Relaxed structures: amorphous SiO2/HfO2 with an oxide layer of 75% Ge and 25% Tc

Each slab has the added oxide between SiO2 below and HfO2 above. Learned potentials melted, quenched and relaxed it. DFT then relaxed only its middle, for up to 12 steps.

A slab (Ge6Hf24O115Si24Tc2), relaxed in r2SCAN:
171
Lattice="10.5 0 0 0 10.5 0 0 0 30" pbc="T T F"
O 6.88 1.986 5.293
O 9.453 3.037 5.283
O 0.9 5.006 5.386
O 8.8 5.603 5.507
O 7.811 8.13 5.528
O 8.746 0.333 5.666
O 3.539 5.602 5.684
O 6.226 5.941 5.786
O 4.389 0.881 5.946
Si 8.409 1.913 5.869
Si 9.922 4.499 5.903
O 1.839 7.519 5.897
O 4.967 3.49 5.992
Si 7.684 6.596 6.13
Si 5.539 1.998 6.216
Si 2.026 5.938 6.15
O 10.185 8.838 6.215
O 2.057 10.131 6.197
Si 4.941 5.082 6.303
Si 8.664 9.329 6.276
Si 1.22 8.806 6.64
Si 3.386 0.126 6.987
O 8.416 2.32 7.44
O 10.035 4.465 7.532
O 7.998 6.759 7.744
O 3.985 9.291 7.673
O 5.978 1.661 7.762
O 1.813 5.718 7.751
O 8.048 9.364 7.797
O 4.933 5.23 7.906
O 3.024 1.074 8.23
O 1.68 3.224 8.329
O 1.264 8.725 8.261
Si 0.859 4.606 8.446
O 5.887 7.891 8.455
Si 7.259 2.281 8.555
Si 7.469 8.053 8.596
Si 4.512 8.521 8.974
Si 2.798 2.383 9.124
O 6.77 3.71 9.13
Si 5.28 4.351 9.206
O 10.229 0.106 9.277
O 4.178 3.18 9.354
O 3.574 7.29 9.475
Si 0.682 9.316 9.618
O 7.842 1.391 9.763
O 0.511 5.013 10.008
O 7.762 8.06 10.152
O 4.846 9.387 10.331
Si 9.224 0.814 10.354
O 5.216 5.376 10.446
O 10.308 8.179 10.385
O 2.198 2.046 10.573
O 1.858 9.737 10.635
Si 3.955 6.346 10.751
O 10.047 1.991 11.085
O 2.76 5.378 11.165
Si 8.93 8.531 11.151
O 8.845 10.138 11.405
Si 1.203 5.155 11.508
Si 1.042 2.217 11.685
Si 4.749 8.904 11.892
O 4.327 7.337 11.961
O 1.044 3.722 12.268
Ge 1.929 9.975 12.375
O 8.679 7.776 12.537
O 0.76 6.287 12.584
O 6.117 9.027 12.726
O 3.633 9.793 12.658
O 1.376 1.081 12.801
O 6.803 5.226 12.926
O 0.834 8.887 13.173
Ge 7.474 8.393 13.647
O 7.295 2.685 13.844
Si 0.89 7.37 13.824
O 5.163 1.363 14.29
Tc 7.093 4.346 14.296
O 7.996 9.925 14.332
O 2.434 7.326 14.462
O 7.371 7.22 14.893
Hf 6.986 0.89 15.038
O 8.557 4.771 14.953
O 10.272 7.181 14.967
O 3.035 10.161 15.191
Si 4.276 0.634 15.436
O 5.643 4.319 15.472
Ge 2.936 8.453 15.71
O 8.892 1.636 15.802
O 5.55 10.228 16.027
O 9.835 9.699 16.26
O 3.814 1.937 16.411
Hf 8.821 7.396 16.414
O 4.392 7.972 16.564
O 0.988 1.31 16.732
Ge 5.114 3.085 16.663
O 6.527 2.046 16.835
O 1.645 8.526 16.824
Tc 9.873 0.742 16.93
O 7.435 8.671 17.119
O 7.964 5.883 17.33
Ge 5.753 8.737 17.436
O 8.434 0.437 18.145
O 5.021 3.889 18.223
O 10.085 7.532 18.295
O 10.173 2.663 18.452
O 5.623 7.117 18.596
O 5.542 10.188 18.587
O 2.683 10.461 18.644
Hf 1.479 8.656 18.74
O 0.223 10.415 18.666
O 2.329 3.625 18.823
Hf 6.773 5.287 18.757
O 2.361 6.652 18.767
Hf 6.854 1.472 18.879
O 7.517 3.369 18.899
Hf 1.522 1.657 18.977
Ge 1.814 5.181 19.486
Hf 9.239 3.342 20.043
O 8.298 5.427 20.064
Hf 9.322 7.184 20.106
Hf 4.138 10.319 20.116
Hf 4.12 3.446 20.173
Hf 4.282 7.032 20.17
O 2.994 8.598 20.179
O 8.207 8.765 20.198
Hf 9.363 10.359 20.19
O 3.074 1.727 20.348
O 8.223 1.537 20.427
O 5.534 1.737 20.412
O 0.303 5.108 20.373
O 5.568 5.151 20.518
O 0.336 1.662 20.638
O 0.307 8.658 20.595
O 3.097 5.178 20.702
O 5.384 8.671 20.72
O 4.414 3.424 22.247
O 9.663 3.42 22.239
O 4.414 6.925 22.246
O 9.662 6.923 22.239
O 4.415 10.427 22.247
O 9.664 10.424 22.243
O 1.694 3.426 22.434
O 6.942 3.427 22.441
O 1.693 6.924 22.439
O 6.943 6.928 22.446
O 1.694 10.423 22.438
O 6.944 10.429 22.441
Hf 0.579 1.674 22.72
Hf 5.828 1.677 22.73
Hf 0.581 5.173 22.721
Hf 5.831 5.177 22.731
Hf 0.581 8.674 22.723
Hf 5.832 8.678 22.729
Hf 3.164 3.424 23.83
Hf 8.419 3.424 23.828
Hf 3.167 6.923 23.831
Hf 8.421 6.924 23.831
Hf 3.166 10.424 23.83
Hf 8.418 10.426 23.83
O 2.022 1.677 24.246
O 4.464 1.674 24.207
O 9.716 1.675 24.199
O 4.465 5.176 24.205
O 9.717 5.172 24.196
O 4.465 8.674 24.202
O 9.717 8.669 24.198
O 7.273 1.678 24.255
O 2.022 5.174 24.251
O 7.275 5.175 24.257
O 2.022 8.675 24.252
O 7.275 8.681 24.256

A slab (Ge6Hf24O115Si24Tc2), relaxed in r2SCAN:
171
Lattice="10.5 0 0 0 10.5 0 0 0 30" pbc="T T F"
O 8.882 0.385 5.069
O 0.942 1.291 5.162
O 3.593 0.827 5.296
O 0.524 9.231 5.292
O 6.196 0.616 5.381
O 0.556 6.672 5.523
Si 10.387 0.167 5.649
O 2.601 3.229 5.804
Si 7.65 1.052 5.915
Si 2.325 1.642 5.905
O 7.774 2.646 5.862
O 9.667 4.363 6.02
O 2.803 8.039 6.028
Si 1.197 8.036 6.144
O 5.389 7.23 6.211
Si 4.857 0.524 6.28
O 7.023 5.058 6.285
Si 8.195 3.984 6.641
O 4.294 5.002 6.616
Si 0.125 5.529 6.59
Si 5.708 5.776 6.873
Si 4.173 8.086 6.888
Si 2.924 4.26 7.019
O 4.696 9.592 6.981
O 1.544 5.079 7.25
O 10.269 0.291 7.259
O 7.701 0.554 7.467
O 2.305 1.253 7.508
O 4.858 1.587 7.537
O 9.619 6.216 7.683
O 0.794 8.129 7.741
O 8.339 3.732 8.238
O 8.791 8.791 8.164
Si 8.999 10.402 8.169
Si 3.509 1.893 8.415
O 3.242 3.494 8.424
O 3.883 7.493 8.382
Si 9.894 7.629 8.42
O 5.988 5.991 8.46
Si 5.044 6.936 9.399
O 8.936 0.411 9.689
Si 8.247 3.966 9.837
O 3.507 1.339 9.909
O 10.164 7.459 10.005
O 5.78 8.277 9.969
O 6.721 3.62 10.242
O 8.607 5.473 10.242
O 4.534 6.019 10.651
O 9.207 3.059 10.825
Si 9.78 6.262 11.027
O 2.558 3.51 11.113
Si 8.31 0.371 11.179
Si 3.403 2.162 11.296
O 0.575 5.32 11.308
Si 6.127 8.802 11.465
O 7.602 9.452 11.489
O 7.139 1.436 11.564
Si 6.39 2.871 11.63
O 4.844 2.593 11.805
O 4.95 9.82 12.001
O 9.59 0.782 12.091
Si 1.501 4.252 12.103
Si 9.719 2.401 12.244
Ge 4.655 6.5 12.333
O 2.975 1.078 12.437
O 9.134 6.814 12.398
O 6.093 7.489 12.407
O 3.164 7.392 12.511
O 0.675 2.943 12.573
O 6.725 3.873 12.844
Si 3.943 10.469 13.086
O 2.239 4.94 13.332
O 0.742 8.17 13.402
O 8.902 2.795 13.576
O 4.814 5.477 13.743
Si 2.305 8.005 13.728
Ge 9.846 7.233 13.928
O 2.964 9.488 13.941
O 4.901 0.498 14.351
Ge 6.21 4.33 14.445
O 5.504 8.416 14.736
O 10.234 5.909 14.974
O 8.575 0.322 15.148
Ge 8.611 2.031 15.094
Hf 3.108 5.07 15.131
O 2.517 7.201 15.144
O 8.66 7.92 15.07
O 7.387 5.356 15.163
O 6.996 2.714 15.405
O 4.848 3.903 15.554
O 1.868 3.623 15.716
Tc 5.131 9.719 15.704
O 9.874 2.356 16.248
O 0.275 8.895 16.342
Hf 8.703 6.111 16.375
Hf 8.885 9.447 16.546
O 6.568 9.952 16.572
Ge 0.465 3.615 16.747
O 5.523 6.61 16.739
O 3.922 9.021 16.738
O 4.465 1.044 16.878
Hf 1.936 8.25 17.029
Hf 5.76 2.533 17.061
O 3.07 5.673 17.096
O 10.052 4.939 17.34
O 8.011 7.764 17.59
Hf 2.849 1.48 18.037
O 7.482 5.319 18.025
O 7.144 1.771 18.097
O 1.932 10.182 18.08
O 1.352 2.868 18.153
O 4.157 3.222 18.194
Tc 6.174 6.773 18.298
O 1.286 7.081 18.343
Ge 3.525 4.846 18.528
O 9.009 10.106 18.462
O 5.784 8.37 18.701
O 4.967 5.676 19.111
O 9.446 3.132 19.299
O 9.406 6.713 19.572
Hf 8.307 1.456 19.742
Hf 8.438 8.524 19.783
O 2.533 4.831 19.949
Hf 8.543 4.865 19.87
O 2.731 1.416 19.972
Hf 1.301 10.101 20.123
Hf 0.819 3.091 20.209
O 7.014 6.734 20.156
Hf 0.836 6.819 20.241
O 2.494 8.424 20.241
O 7.124 3.244 20.306
O 7.243 10.2 20.331
O 0.005 1.189 20.36
O 10.395 8.736 20.457
O 0.065 4.885 20.653
O 4.537 3.211 21.43
O 4.573 10.207 21.407
O 4.538 6.699 21.481
O 8.043 1.493 21.871
O 2.046 3.132 21.939
O 8.033 5.033 21.866
O 8.041 8.363 21.856
Hf 3.664 1.458 21.999
Hf 3.623 4.958 21.983
O 2.055 6.603 21.975
Hf 3.622 8.453 21.955
O 2.117 10.299 21.982
Hf 6.521 3.203 22.241
Hf 6.52 6.707 22.24
Hf 6.521 10.204 22.244
O 5.63 1.454 22.866
O 10.106 3.194 22.897
O 5.632 4.955 22.858
O 10.105 6.7 22.899
O 5.63 8.454 22.867
O 10.104 10.198 22.908
Hf 9.042 1.452 23.613
Hf 9.044 4.953 23.6
Hf 9.042 8.453 23.609
O 2.683 1.45 23.786
Hf 1.356 3.199 23.833
O 2.685 4.954 23.785
Hf 1.357 6.701 23.835
O 2.687 8.453 23.797
Hf 1.357 10.198 23.839
O 7.828 3.202 23.96
O 7.826 6.696 23.956
O 7.826 10.198 23.966
O 0.317 1.452 24.682
O 0.317 4.947 24.673
O 0.316 8.447 24.68

A slab (Ge6Hf24O115Si24Tc2), relaxed in r2SCAN:
171
Lattice="10.5 0 0 0 10.5 0 0 0 30" pbc="T T F"
O 8.595 2.858 5.221
O 0.786 3.398 5.397
O 10.207 0.818 5.485
O 5.875 2.416 5.542
O 2.65 5.409 5.559
O 3.262 2.797 5.695
Si 10.053 2.413 5.823
O 3.583 8.041 5.769
O 1.741 9.798 5.761
O 4.184 0.282 5.981
Si 7.246 3.088 6.122
Si 2.167 3.931 6.1
Si 4.482 1.883 6.226
O 9.866 8.601 6.179
O 5.073 6.066 6.333
Si 0.245 10.005 6.295
O 7.181 4.684 6.404
Si 3.532 6.531 6.373
O 7.477 7.368 6.37
Si 3.209 9.513 6.356
Si 6.567 6.095 6.907
Si 8.673 8.107 7.203
O 10.048 2.59 7.433
O 7.49 2.323 7.531
O 2.063 4.099 7.734
O 4.572 2.184 7.815
O 2.935 6.519 7.893
O 0.291 10.341 7.885
O 3.147 9.309 7.959
O 8.343 9.506 7.998
Si 8.811 2.454 8.453
O 6.499 6.269 8.528
O 8.938 7.068 8.472
Si 2.335 5.307 8.805
Si 9.527 10.202 8.895
O 8.918 4.083 8.971
O 5.463 8.531 8.956
O 0.719 5.668 9.074
Si 9.594 5.613 9.191
Si 4.044 9.228 9.267
O 8.986 1.179 9.399
Si 4.62 1.806 9.428
O 4.373 0.233 9.713
Si 6.186 7.308 9.724
O 6.071 2.241 10.055
O 3.136 5.385 10.166
O 10.056 9.52 10.237
O 3.252 8.26 10.308
O 3.513 2.488 10.458
O 7.436 7.882 10.55
O 9.271 5.828 10.753
O 5.202 6.673 10.866
Si 3.584 6.781 10.92
Si 6.51 2.504 11.613
O 7.566 3.708 11.684
Si 10.247 9.446 11.842
Si 3.642 2.412 12.105
Ge 8.521 5.078 12.105
Si 7.928 7.845 12.096
O 1.312 9.529 12.195
O 7.115 1.177 12.27
O 2.749 6.677 12.271
O 9.534 8.056 12.257
O 5.169 2.839 12.45
O 3.369 0.887 12.64
O 9.449 0.105 12.656
O 7.55 6.395 12.735
O 7.251 9.14 12.807
O 2.738 3.489 12.903
Si 7.895 0.095 13.151
O 9.799 4.75 13.224
Ge 2.394 10.162 13.407
Ge 2.521 7.156 13.911
O 3.319 8.76 14.001
O 9.055 2.536 14.344
Si 2.579 4.03 14.437
O 0.912 7.546 14.472
Si 9.96 3.87 14.566
O 2.938 5.614 14.646
O 1.51 0.456 14.677
O 7.739 0.308 14.77
O 1.041 3.687 14.83
O 6.758 7.673 14.783
O 3.577 3.234 15.46
Ge 8.488 1.591 15.712
O 9.288 4.468 15.898
O 4.528 7.251 16.12
Ge 0.275 7.644 16.103
O 9.07 7.314 16.17
Ge 0.977 0.354 16.341
Tc 6.123 7.705 16.297
O 9.97 1.209 16.544
O 0.63 9.207 16.817
O 7.421 2.256 16.953
O 6.279 9.31 16.998
O 0.825 6.253 17.052
O 2.2 1.184 17.296
Hf 3.511 2.717 17.331
Hf 8.974 5.678 17.358
O 6.903 6.482 17.387
O 3.059 8.736 17.491
O 2.108 3.891 17.842
O 4.954 3.67 18.591
O 5.241 1.001 18.769
Hf 6.768 2.528 18.814
O 10.198 4.285 18.858
O 7.588 4.67 18.891
O 9.688 6.812 18.857
O 3.261 6.285 18.978
Tc 3.171 8.144 19.039
O 0.112 1.036 19.103
Hf 1.184 5.827 19.055
O 5.102 7.94 19.087
Hf 6.351 9.712 19.118
O 7.794 0.552 19.213
Hf 1.086 2.713 19.253
O 1.467 7.846 19.55
Hf 6.564 6.399 19.599
O 7.602 8.232 19.683
O 2.945 2.165 19.789
O 3.235 9.601 20.055
O 2.038 4.443 20.338
O 7.997 2.672 20.443
Hf 3.984 4.19 20.433
Hf 9.316 0.924 20.51
Hf 4.2 0.866 20.605
Hf 9.023 4.417 20.594
Hf 9.373 7.719 20.595
O 5.234 5.734 20.875
O 5.226 2.596 21.044
O 10.48 2.683 21.044
O 0.046 6.008 21.034
O 7.951 6.117 21.007
O 10.071 9.569 21.014
O 5.614 9.916 20.962
O 4.042 0.821 22.695
O 9.292 0.826 22.689
O 4.038 4.324 22.692
O 9.287 4.326 22.69
O 4.041 7.824 22.695
O 9.29 7.818 22.692
O 1.318 0.819 22.891
O 6.569 0.821 22.882
O 1.316 4.321 22.895
O 6.565 4.321 22.883
O 1.317 7.814 22.894
O 6.567 7.821 22.884
Hf 0.203 2.57 23.177
Hf 5.452 2.57 23.174
Hf 0.201 6.068 23.182
Hf 5.451 6.071 23.172
Hf 0.205 9.568 23.176
Hf 5.451 9.571 23.177
Hf 2.789 0.818 24.28
Hf 8.039 0.821 24.272
Hf 2.79 4.318 24.281
Hf 8.036 4.32 24.274
Hf 2.789 7.817 24.282
Hf 8.036 7.819 24.274
O 4.082 2.57 24.646
O 9.33 2.573 24.645
O 4.085 6.071 24.649
O 9.331 9.573 24.643
O 1.64 2.569 24.707
O 6.888 2.57 24.7
O 1.642 6.068 24.713
O 6.889 6.071 24.698
O 9.331 6.069 24.654
O 1.64 9.567 24.705
O 4.082 9.573 24.652
O 6.89 9.571 24.7

A slab (Ge6Hf24O115Si24Tc2), relaxed in r2SCAN:
171
Lattice="10.5 0 0 0 10.5 0 0 0 30" pbc="T T F"
O 2.804 2.815 5.344
O 8.186 3.61 5.325
O 5.684 2.677 5.492
O 4.209 0.537 5.555
O 9.304 6.249 5.582
O 7.726 0.898 5.709
O 0.268 4.088 5.665
O 0.856 7.983 5.767
Si 4.201 2.12 5.917
Si 7.235 2.443 6
Si 9.264 4.665 5.999
O 8.827 8.846 6.008
O 6.186 9.282 5.988
O 3.549 8.567 6.075
Si 1.425 3.113 6.236
Si 9.853 7.605 6.318
Si 4.667 9.713 6.376
Si 7.643 9.903 6.401
O 0.707 1.694 6.63
Si 2.077 8.446 6.75
O 1.689 9.894 7.355
O 4.124 2.274 7.523
O 7.365 2.613 7.622
O 1.978 3.761 7.621
O 8.797 4.752 7.553
Si 0.971 0.713 7.912
O 10.065 7.369 7.944
O 2.145 7.383 7.983
O 4.688 10.034 7.964
O 7.71 10.076 8.012
Si 2.926 2.761 8.49
Si 7.881 3.848 8.54
O 10.11 0.345 8.675
O 1.993 1.491 8.92
O 6.479 4.735 8.925
O 6.713 6.191 8.861
Si 0.854 7.152 8.948
O 4.262 7.746 9.339
Si 8.677 10.331 9.269
Si 4.869 9.292 9.384
O 3.656 3.524 9.701
O 0.863 5.707 9.727
O 8.743 3.526 9.838
Si 5.72 7.129 9.815
O 6.352 8.653 9.792
O 7.924 0.989 10.121
O 0.95 8.26 10.136
O 8.848 9.069 10.295
O 4.388 10.272 10.562
Si 3.577 3.491 11.316
Si 1.015 5.258 11.304
O 5.476 6.489 11.251
Si 8.714 3.905 11.414
Si 7.707 1.169 11.715
O 2.169 4.189 11.663
O 7.477 4.891 11.677
O 3.575 1.953 11.766
O 10.106 4.611 11.793
Si 1.05 8.121 11.751
Si 4.568 0.691 11.887
Si 8.736 8.954 11.924
O 6.115 1.156 12.022
O 4.862 4.15 12.059
O 1.437 6.593 12.114
O 8.4 2.542 12.223
Si 6.001 5.286 12.181
O 2.09 9.188 12.329
O 8.524 10.474 12.417
O 10.136 8.402 12.462
O 7.609 7.992 12.613
O 4.067 10.46 13.243
O 6.199 5.809 13.706
Si 2.599 9.898 13.689
Ge 7.245 7.165 14.131
O 1.555 0.565 14.194
O 7.138 0.051 14.363
O 2.75 8.846 14.89
O 0.615 5.401 15.036
O 6.003 8.144 14.963
O 8.559 6.834 15.193
Ge 0.647 0.581 15.69
O 3.334 6.088 15.795
Hf 4.161 7.851 15.814
O 10.136 9.631 15.762
Tc 6.583 10.081 15.841
O 2.807 3.325 15.889
Ge 2.059 4.912 15.89
O 4.876 10.245 15.932
O 9.995 1.819 16.042
O 8.597 4.22 16.352
Hf 9.734 5.78 16.467
O 5.685 4.485 16.649
O 7.221 0.971 16.813
O 7.612 8.827 16.858
O 1.754 0.608 17.055
Hf 8.528 2.52 17.206
Ge 9.3 9.146 17.194
Hf 3.17 2.042 17.344
O 1.092 4.961 17.405
O 4.61 8.176 17.632
O 10.181 7.689 17.698
O 4.65 0.905 18.125
Tc 5.662 4.503 18.285
O 7.063 3.108 18.625
O 1.804 2.533 18.744
O 4.191 3.294 18.705
O 9.445 5.512 18.708
O 9.246 10.107 18.666
O 6.83 5.978 18.817
O 9.71 2.574 18.901
O 4.384 5.839 18.851
Hf 0.553 4.332 19.259
Hf 5.622 7.623 19.254
O 1.331 9.387 19.255
Hf 0.661 0.776 19.45
Ge 0.524 7.889 19.358
O 6.322 9.584 19.376
Ge 5.625 0.681 19.534
O 1.481 6.476 19.622
O 7.209 1.056 20.356
Hf 8.31 5.962 20.389
Hf 3.199 2.654 20.532
Hf 8.266 2.808 20.525
O 7.352 7.77 20.53
Hf 8.2 9.662 20.488
Hf 3.278 5.905 20.561
O 1.957 4.285 20.67
O 9.81 7.933 20.655
O 1.865 1.173 20.841
O 4.459 7.596 20.84
O 9.685 0.747 20.908
O 4.62 1.12 20.873
O 9.782 4.331 20.928
O 7.226 4.398 20.869
O 4.458 4.334 21.029
O 3.343 2.603 22.595
O 8.594 2.611 22.598
O 3.348 6.109 22.594
O 8.596 6.107 22.599
O 3.346 9.614 22.598
O 8.598 9.607 22.599
O 0.622 2.608 22.794
O 5.872 2.606 22.792
O 0.624 6.107 22.788
O 5.874 6.109 22.795
O 0.624 9.607 22.796
O 5.876 9.608 22.789
Hf 4.757 0.856 23.082
Hf 10.01 0.857 23.082
Hf 4.761 4.357 23.078
Hf 10.008 4.358 23.082
Hf 4.762 7.859 23.08
Hf 10.01 7.856 23.082
Hf 2.095 2.606 24.181
Hf 7.343 2.606 24.182
Hf 2.096 6.106 24.177
Hf 7.346 6.107 24.185
Hf 2.096 9.607 24.183
Hf 7.345 9.607 24.182
O 3.39 4.356 24.548
O 3.39 7.859 24.549
O 0.947 0.858 24.61
O 3.389 0.859 24.558
O 6.196 0.857 24.608
O 8.637 0.86 24.553
O 0.949 4.36 24.607
O 6.198 4.357 24.607
O 8.639 4.359 24.557
O 0.949 7.854 24.608
O 6.199 7.861 24.61
O 8.64 7.857 24.555

A slab (Ge6Hf24O115Si24Tc2), relaxed in r2SCAN:
171
Lattice="10.5 0 0 0 10.5 0 0 0 30" pbc="T T F"
O 7.322 1.73 5.313
O 6.641 9.567 5.393
O 9.236 10.458 5.422
O 0.609 8.67 5.538
O 7.77 4.581 5.631
O 7.495 7.1 5.579
O 1.306 0.767 5.782
O 10.034 6.24 5.845
Si 7.697 0.242 5.866
O 2.22 6.694 6.039
O 4.83 7.526 5.981
Si 6.352 8.117 6.125
Si 0.179 10.134 6.077
Si 7.357 3.101 6.22
Si 8.454 5.959 6.221
O 3.028 2.708 6.252
O 4.219 4.967 6.341
Si 0.727 7.261 6.339
Si 3.73 6.478 6.606
O 5.844 3.1 6.837
Si 1.938 1.7 6.954
Si 4.263 3.494 7.008
O 8.655 2.882 7.148
O 7.672 0.173 7.5
O 6.643 8.289 7.708
O 0.143 10.117 7.707
O 0.671 2.4 7.755
O 8.443 6.073 7.855
O 0.541 7.594 7.939
O 2.887 0.908 8.04
O 3.634 6.554 8.203
Si 9.725 2.888 8.336
Si 7.491 9.409 8.509
O 3.903 3.24 8.6
Si 0.024 8.908 8.787
O 10.012 4.357 8.971
O 8.929 8.781 9.018
Si 3.681 1.737 9.179
O 5.089 0.984 9.32
Si 9.016 5.644 9.351
O 9.076 2.097 9.618
Si 3.658 6.594 9.765
O 6.864 9.765 9.924
O 4.283 8.074 10.018
O 1.018 9.203 10.047
O 7.597 5.709 10.195
O 4.705 5.482 10.322
O 2.199 6.414 10.42
O 10.061 6.363 10.401
Si 5.853 0.327 10.551
O 3.013 1.706 10.626
O 0.59 2.463 11.117
Si 9.5 2.343 11.178
Ge 6.159 5.838 11.208
O 6.579 1.49 11.384
Si 0.878 6.386 11.372
Si 4.56 8.469 11.558
Si 1.575 9.111 11.608
O 5.052 9.997 11.677
Si 1.869 1.72 11.757
O 8.791 3.606 11.966
O 9.164 1.022 12.069
O 5.677 7.358 12.064
O 3.043 8.571 12.136
O 1.532 0.159 12.155
O 0.7 7.834 12.16
O 6.332 4.521 12.318
O 1.118 5.173 12.426
Ge 7.56 1.049 12.747
O 2.332 2.735 12.922
Si 7.607 3.879 13.093
O 7.374 9.948 13.427
Si 1.782 4.161 13.54
O 7.313 2.414 13.785
O 3.06 4.861 14.299
O 10.19 9.574 14.301
O 7.859 4.851 14.363
O 0.603 3.758 14.585
Ge 8.453 9.501 14.709
O 1.098 7.175 15.127
O 8.238 7.969 15.439
O 5.345 4.005 15.534
Tc 0.808 8.764 15.526
O 2.271 9.565 15.648
Si 3.737 4.4 15.737
Ge 6.813 4.966 15.789
O 8.226 0.265 15.906
O 5.619 1.269 16.023
O 6.102 6.563 16.06
O 2.733 3.164 16.196
Ge 0.959 3.516 16.305
Ge 7.069 7.787 16.798
O 3.708 5.468 16.933
Tc 6.826 0.752 17.037
O 0.11 2.183 17.044
O 0.435 5.021 17.039
O 10.412 8.856 16.986
O 6.262 9.323 17.003
O 7.945 4.839 17.108
O 7.698 2.183 17.472
O 8.083 7.469 18.217
Hf 9.455 5.459 18.292
O 8.265 0.047 18.63
O 5.774 0.686 18.626
O 2.875 7.33 18.746
O 3.216 0.224 18.844
Hf 9.63 1.79 18.777
O 2.768 3.628 18.831
O 5.421 7.205 18.825
O 0.311 0.1 18.873
O 5.367 3.743 18.853
Hf 4.014 5.48 18.883
O 0.017 7.14 18.92
Hf 9.554 8.941 19.104
Hf 4.046 2.094 19.242
O 10.097 3.743 19.152
Hf 4.068 8.877 19.174
O 7.921 5.398 19.919
O 7.933 2.099 20.137
Hf 6.833 7.12 20.237
Hf 6.947 0.24 20.314
Hf 1.363 3.771 20.336
Hf 6.735 3.776 20.319
Hf 1.514 7.135 20.334
Hf 1.667 0.217 20.372
O 2.705 5.466 20.458
O 7.995 8.863 20.47
O 5.465 9.131 20.648
O 0.208 1.877 20.692
O 2.709 1.977 20.697
O 2.743 8.935 20.65
O 5.44 1.941 20.79
O 5.49 5.502 20.788
O 0.216 8.957 20.788
O 0.261 5.49 20.86
O 1.365 0.221 22.437
O 6.614 0.222 22.427
O 1.363 3.72 22.434
O 6.612 3.724 22.427
O 1.365 7.225 22.433
O 6.613 7.221 22.425
O 4.086 0.225 22.619
O 9.339 0.222 22.627
O 4.082 3.722 22.619
O 9.337 3.724 22.626
O 4.087 7.223 22.626
O 9.335 7.226 22.621
Hf 5.202 1.974 22.906
Hf 10.454 1.973 22.918
Hf 5.2 5.472 22.908
Hf 10.45 5.476 22.912
Hf 5.203 8.974 22.906
Hf 10.455 8.973 22.917
Hf 2.621 0.222 24.018
Hf 7.866 0.221 24.013
Hf 2.616 3.721 24.016
Hf 7.863 3.722 24.013
Hf 2.616 7.222 24.017
Hf 7.863 7.222 24.012
O 1.322 1.974 24.394
O 3.766 1.973 24.435
O 6.57 1.975 24.38
O 9.011 1.972 24.439
O 1.319 5.477 24.385
O 3.761 5.469 24.437
O 6.566 5.473 24.384
O 9.009 5.475 24.436
O 1.324 8.972 24.392
O 3.767 8.976 24.436
O 6.571 8.974 24.381
O 9.012 8.97 24.44
